Relaxed structures from a DFT study of these cases:
- the reaction Ga* + 3 F* → Ga vacancy + GaF3(g) at a top Ga atom (originally bonded to 3 F and 2 O) on fluorinated β-Ga2O3(010), with 11.6 F per nm²
- the reaction Ga* + 3 F* + 2 PEt3(g) → Ga vacancy + GaF3(PEt3)2(g) at a top Ga atom (originally bonded to 3 F and 2 O) on fluorinated β-Ga2O3(010), with 11.6 F per nm²
- the vacancy left by removing a top Ga atom (originally bonded to 3 F and 2 O) and 3 F on fluorinated β-Ga2O3(010), with 11.6 F per nm²
- a top Ga atom (originally bonded to 3 F and 2 O) carrying 1 PEt3 on fluorinated β-Ga2O3(010), with 11.6 F per nm²

They can include metastable forms and reference structures, such as a clean host or a free molecule. Learned potentials proposed many of the starting structures, and made any amorphous part.

A molecule (C12F3GaH30P2), relaxed in r2SCAN+rVV10:
48
C12F3GaH30P2
Ga 0.244 0.106 0.03
F -0.3 0.036 -1.712
F -0.98 0.522 1.316
F 1.98 -0.239 0.489
P 0.886 2.447 -0.267
C -0.298 3.451 -1.241
C -1.75 3.015 -1.054
C 2.481 2.593 -1.147
C 2.556 1.713 -2.392
C 1.18 3.364 1.287
C -0.083 3.605 2.11
H -0.152 4.505 -0.984
H -0.008 3.333 -2.289
H -2.053 3.045 -0.008
H -1.878 1.991 -1.404
H -2.419 3.663 -1.623
H 2.651 3.648 -1.388
H 3.246 2.291 -0.427
H 3.508 1.861 -2.904
H 1.755 1.936 -3.098
H 2.47 0.662 -2.12
H 1.678 4.308 1.04
H 1.896 2.759 1.851
H 0.171 4.062 3.067
H -0.608 2.667 2.296
H -0.767 4.281 1.594
P -0.289 -2.26 0.296
C -2.066 -2.529 0.615
C -2.938 -2.008 -0.525
C 0.13 -3.248 -1.183
C -0.263 -4.72 -1.147
C 0.584 -3.048 1.693
C 0.476 -2.224 2.975
H -2.283 -1.976 1.532
H -2.251 -3.589 0.812
H -3.995 -2.11 -0.274
H -2.731 -0.955 -0.72
H -2.76 -2.557 -1.451
H -0.332 -2.727 -2.026
H 1.209 -3.129 -1.317
H 0.218 -5.247 -0.32
H 0.035 -5.218 -2.071
H -1.341 -4.845 -1.041
H 0.202 -4.062 1.84
H 1.631 -3.127 1.386
H 0.905 -1.233 2.828
H -0.561 -2.096 3.287
H 1.012 -2.715 3.788

A molecule (C12F3GaH30P2), relaxed in r2SCAN+rVV10:
48
C12F3GaH30P2
Ga 0.064 -0.176 0.111
F -0.102 1.31 1.154
F 0.883 -0.024 -1.516
F -0.572 -1.791 0.684
P 2.21 -0.696 1.147
C 2.205 -0.422 2.952
C 3.529 -0.648 3.674
C 2.714 -2.435 0.905
C 2.598 -2.87 -0.554
C 3.576 0.311 0.473
C 3.375 1.8 0.74
H 1.837 0.597 3.095
H 1.422 -1.078 3.343
H 4.308 0.017 3.299
H 3.42 -0.455 4.743
H 3.881 -1.674 3.56
H 3.732 -2.577 1.281
H 2.041 -3.029 1.528
H 2.896 -3.914 -0.663
H 3.232 -2.27 -1.208
H 1.571 -2.767 -0.904
H 4.532 -0.044 0.872
H 3.573 0.119 -0.603
H 3.439 2.028 1.805
H 4.138 2.387 0.227
H 2.395 2.129 0.392
P -2.077 0.259 -0.963
C -2.616 -1.227 -1.879
C -3.979 -1.206 -2.562
C -3.384 0.711 0.24
C -4.605 1.462 -0.286
C -1.992 1.612 -2.184
C -1.429 2.892 -1.571
H -2.543 -2.046 -1.158
H -1.815 -1.401 -2.606
H -4.122 -2.116 -3.147
H -4.788 -1.158 -1.832
H -4.085 -0.359 -3.24
H -3.671 -0.225 0.728
H -2.871 1.301 1.004
H -5.14 0.903 -1.051
H -5.302 1.662 0.53
H -4.323 2.424 -0.715
H -2.975 1.782 -2.631
H -1.327 1.247 -2.971
H -0.434 2.718 -1.162
H -2.055 3.259 -0.755
H -1.364 3.679 -2.324
